Relaxed structures from a DFT study of one Ni atom on free-standing graphene with a four-atom hole (one C and its three neighbours)

They can include metastable forms and reference structures, such as a clean host or a free molecule. Learned potentials proposed many of the starting structures, and made any amorphous part.

A slab (C68Ni, net moment 1 μB), relaxed in r2SCAN+rVV10:
69
Lattice="14.7285 0 0 -7.3642 12.7552 0 0 0 14" pbc="T T F"
C 6.114 3.543 6.238
C 8.61 3.543 6.238
C 4.869 4.231 6.244
C 9.856 4.232 6.244
C 7.363 4.263 6.229
C 4.902 5.678 6.249
C 7.363 5.702 6.22
C 9.824 5.678 6.249
C 6.141 6.433 6.23
C 8.585 6.434 6.229
C 6.159 7.899 6.234
C 8.566 7.898 6.233
C 7.363 8.695 6.202
C 7.362 10.302 6.181
C 7.363 0.009 6.291
C 2.092 1.228 6.255
C 12.63 1.229 6.256
C 4.803 1.402 6.262
C 7.363 1.426 6.264
C 9.922 1.403 6.263
C 3.496 2.033 6.255
C 11.229 2.034 6.256
C -0.873 2.096 6.257
C 0.869 2.094 6.257
C 6.089 2.121 6.253
C 8.636 2.122 6.253
C -1.163 3.507 6.266
C 1.161 3.508 6.267
C 3.604 3.477 6.252
C 11.122 3.478 6.253
C -2.407 4.216 6.265
C 2.404 4.215 6.265
C 0 4.295 6.276
C -2.445 5.658 6.281
C -0.001 5.687 6.293
C 2.443 5.659 6.281
C -3.679 6.389 6.275
C -1.231 6.388 6.301
C 1.23 6.388 6.301
C 3.677 6.389 6.276
C -3.693 7.824 6.302
C -1.229 7.801 6.321
C 1.228 7.801 6.321
C 3.692 7.824 6.303
C -2.455 8.511 6.327
C 0 8.513 6.327
C 2.454 8.511 6.327
C -4.923 8.582 6.3
C 4.921 8.582 6.301
C -2.442 9.923 6.333
C 0 9.934 6.326
C 2.441 9.925 6.334
C -3.652 10.623 6.338
C -1.225 10.643 6.322
C 1.223 10.644 6.323
C 3.651 10.624 6.339
C -5.987 11.005 6.343
C 5.989 11 6.343
C -3.749 12.027 6.295
C 3.748 12.03 6.297
C -1.25 12.06 6.305
C 1.248 12.06 6.305
C -5.111 12.491 6.252
C 5.105 12.5 6.253
C -2.517 12.751 6.29
C 2.514 12.752 6.291
C -4.902 10.007 6.356
C 4.899 10.006 6.356
Ni 7.36 11.182 7.819

A slab (C68Ni, net moment 2 μB), relaxed in r2SCAN+rVV10:
69
Lattice="14.7285 0 0 -7.3642 12.7552 0 0 0 14" pbc="T T F"
C 2.41 0.048 7.017
C 4.878 0.024 7.016
C 7.377 0.005 7.009
C 12.638 1.205 7.013
C 2.306 1.443 7.018
C 4.865 1.434 7.021
C 7.393 1.419 7.02
C 9.938 1.379 7.017
C 11.236 2.015 7.018
C -0.898 2.09 7.013
C 3.605 2.144 7.019
C 6.134 2.126 7.024
C 8.662 2.102 7.023
C 0.997 2.168 7.012
C -1.149 3.502 7.008
C 6.144 3.542 7.023
C 8.636 3.517 7.026
C 11.138 3.457 7.02
C 1.185 3.558 7.004
C 3.659 3.554 7.012
C -2.396 4.204 7.012
C 7.386 4.239 7.024
C 9.874 4.202 7.024
C -0.001 4.309 6.999
C 2.434 4.256 7.001
C 4.906 4.253 7.014
C -2.443 5.645 7.006
C 9.831 5.643 7.02
C -0.015 5.701 6.989
C 2.439 5.677 6.989
C 4.905 5.671 7.004
C 7.368 5.663 7.019
C -1.247 6.396 6.992
C 1.214 6.398 6.981
C 3.672 6.383 6.99
C 6.134 6.381 7.009
C 8.589 6.38 7.019
C 11.047 6.364 7.011
C -3.712 7.797 7.007
C -1.262 7.814 6.988
C 1.202 7.808 6.974
C 3.666 7.804 6.981
C 6.115 7.809 7.002
C 8.553 7.825 7.014
C -2.494 8.521 6.997
C -0.033 8.521 6.979
C 2.429 8.503 6.974
C 4.895 8.519 6.989
C 9.781 8.519 7.011
C 7.308 8.562 7.008
C -2.505 9.949 7
C -0.035 9.94 6.984
C 2.418 9.916 6.977
C 4.874 9.949 6.989
C -4.974 9.951 7.011
C 7.265 10.04 7.007
C 1.2 10.635 6.984
C 3.63 10.6 6.985
C 8.526 10.646 7.011
C -3.733 10.658 7.009
C -1.263 10.653 6.996
C 5.981 10.812 7.001
C 1.253 12.047 6.998
C 3.755 11.996 6.997
C -3.74 12.087 7.015
C -1.244 12.07 7.007
Ni -6.668 12.355 7.012
C 5.106 12.481 7.006
C 2.526 12.726 7.004

A slab (C68, net moment 1 μB), relaxed in r2SCAN+rVV10:
68
Lattice="14.7285 0 0 -7.3642 12.7552 0 0 0 14" pbc="T T F"
C 7.353 0.003 7.002
C 2.073 1.211 7.018
C 12.628 1.212 7.012
C 4.792 1.396 7.022
C 7.353 1.42 7.019
C 9.913 1.397 7.015
C 3.485 2.025 7.023
C 11.22 2.025 7.015
C -0.885 2.087 7.009
C 0.859 2.085 7.011
C 6.078 2.115 7.026
C 8.626 2.115 7.022
C -1.176 3.497 6.999
C 1.152 3.501 7.002
C 3.594 3.47 7.021
C 6.104 3.537 7.033
C 8.6 3.537 7.029
C 11.111 3.471 7.015
C -2.418 4.209 7.001
C 2.395 4.208 7.007
C 4.86 4.226 7.028
C 9.844 4.226 7.022
C -0.01 4.287 6.991
C 7.352 4.258 7.034
C -2.457 5.652 6.992
C -0.012 5.68 6.979
C 2.434 5.653 6.995
C 4.895 5.676 7.022
C 7.352 5.699 7.033
C 9.81 5.676 7.019
C -1.243 6.381 6.977
C 1.221 6.382 6.978
C 3.669 6.384 7.004
C 6.134 6.432 7.028
C 8.571 6.433 7.026
C 11.038 6.384 7.002
C -3.708 7.82 6.998
C -1.242 7.796 6.972
C 1.221 7.798 6.97
C 3.685 7.82 6.995
C 6.155 7.906 7.021
C 8.55 7.906 7.022
C -2.468 8.505 6.982
C -0.01 8.509 6.966
C 2.448 8.506 6.978
C -4.939 8.576 7.01
C 4.917 8.576 7.007
C 7.353 8.723 7.023
C -2.459 9.922 6.987
C -0.009 9.932 6.972
C 2.439 9.924 6.979
C -4.931 10.006 7.009
C 4.908 10.006 7.002
C 7.351 10.353 7.018
C -3.666 10.619 7.001
C -1.237 10.639 6.982
C 1.216 10.64 6.977
C 3.646 10.619 6.991
C -6.006 10.971 7.016
C 5.987 10.967 7.011
C -3.767 12.021 7.009
C 3.747 12.024 6.999
C -1.262 12.055 6.998
C 1.241 12.056 6.992
C -5.14 12.47 7.016
C 5.113 12.477 7.009
C -2.533 12.743 7.01
C 2.51 12.744 7.002
